Relaxed structures: P6/mmm YSi2(10-10) on Pnma Sb2Se3(100)

3 cells of YSi2(10-10) on 1 of Sb2Se3(100), with [1-210] along [010]; the film is strained by −1.8% and −2.4% in the plane and +2.5% along its normal. The learned potential PET-MAD placed the film on the substrate, for up to three pairs of terminations. DFT then relaxed up to 6 Å on each side of the interface, with the rest of the substrate held and the rest of the film rigid, and the same atoms of each slab alone.

The interface (16 Sb, 24 Se, 24 Si and 12 Y atoms), relaxed in r2SCAN+rVV10:
76
Lattice="3.9915 0 0 0 11.6356 0 0 0 51.2" pbc="T T F"
Se 0.994 2.22 6.548
Sb 2.986 0.526 7.421
Se 2.988 5.281 7.366
Se 0.998 10.084 8.544
Sb 0.992 4.043 8.61
Sb 2.988 7.879 9.527
Se 2.992 1.492 9.799
Se 0.994 6.416 10.63
Sb 0.993 11.212 10.873
Se 2.994 9.385 11.698
Se 0.998 3.567 12.653
Sb 2.994 5.378 13.432
Se 2.994 0.633 13.644
Se 0.998 7.304 14.533
Sb 0.998 1.996 14.814
Sb 2.994 9.64 15.533
Se 2.994 4.331 15.814
Se 0.998 11.002 16.703
Sb 0.998 6.258 16.915
Se 2.994 8.068 17.695
Se 0.998 2.251 18.649
Sb 2.994 0.44 19.428
Se 2.994 5.184 19.64
Se 0.998 10.149 20.53
Sb 0.998 3.822 20.81
Sb 2.994 7.814 21.53
Se 2.994 1.487 21.81
Se 0.998 6.451 22.7
Sb 0.998 11.196 22.912
Se 2.994 9.385 23.691
Se 0.942 3.552 24.588
Sb 2.921 5.482 25.39
Se 2.94 0.669 25.664
Se 0.941 7.295 26.383
Sb 0.944 2.233 26.821
Sb 2.937 10.11 27.33
Se 2.936 4.254 27.727
Se 0.942 11.093 28.809
Sb 0.94 6.348 28.879
Se 2.935 8.034 29.581
Si 0.926 1.956 31.74
Si 0.926 5.634 31.709
Si 0.927 9.861 31.712
Y 2.923 7.794 32.485
Y 2.922 0.017 32.944
Y 2.921 3.887 32.956
Si 0.925 1.943 34.025
Si 0.926 5.953 33.974
Si 0.925 9.626 34.006
Si 2.921 1.949 35.311
Si 2.921 5.872 35.273
Si 2.92 9.682 35.291
Y 0.923 0.013 36.498
Y 0.923 3.905 36.495
Y 0.923 7.77 36.495
Si 2.917 1.96 37.625
Si 2.917 5.838 37.625
Si 2.917 9.717 37.625
Si 0.92 1.954 38.858
Si 0.92 5.832 38.858
Si 0.92 9.711 38.858
Y 2.917 0.017 39.976
Y 2.917 3.896 39.976
Y 2.917 7.774 39.976
Si 0.921 1.957 41.189
Si 0.921 5.836 41.189
Si 0.921 9.714 41.189
Si 2.917 1.958 42.429
Si 2.917 5.837 42.429
Si 2.917 9.716 42.429
Y 0.92 0.016 43.616
Y 0.92 3.895 43.616
Y 0.92 7.773 43.616
Si 2.913 1.953 44.717
Si 2.913 5.832 44.717
Si 2.913 9.71 44.717

The strained slab of P6/mmm YSi2(10-10) alone (24 Si and 12 Y atoms), relaxed in r2SCAN+rVV10:
36
Lattice="3.9915 0 0 0 11.6356 0 0 0 26.88" pbc="T T F"
Si 0.919 1.957 6.96
Si 0.919 5.836 6.96
Si 0.919 9.714 6.961
Y 2.915 0.018 8.086
Y 2.915 3.897 8.085
Y 2.915 7.775 8.086
Si 0.92 1.959 9.235
Si 0.92 5.836 9.235
Si 0.92 9.715 9.235
Si 2.915 1.957 10.498
Si 2.915 5.836 10.498
Si 2.915 9.714 10.498
Y 0.919 0.018 11.698
Y 0.919 3.897 11.698
Y 0.92 7.776 11.698
Si 2.915 1.96 12.823
Si 2.915 5.839 12.823
Si 2.915 9.717 12.823
Si 0.918 1.954 14.056
Si 0.918 5.833 14.056
Si 0.918 9.711 14.056
Y 2.915 0.018 15.174
Y 2.915 3.896 15.174
Y 2.915 7.775 15.174
Si 0.918 1.958 16.387
Si 0.918 5.836 16.387
Si 0.918 9.715 16.387
Si 2.914 1.959 17.627
Si 2.914 5.838 17.627
Si 2.914 9.716 17.627
Y 0.918 0.017 18.814
Y 0.918 3.895 18.814
Y 0.918 7.774 18.814
Si 2.91 1.954 19.915
Si 2.91 5.832 19.915
Si 2.91 9.711 19.915
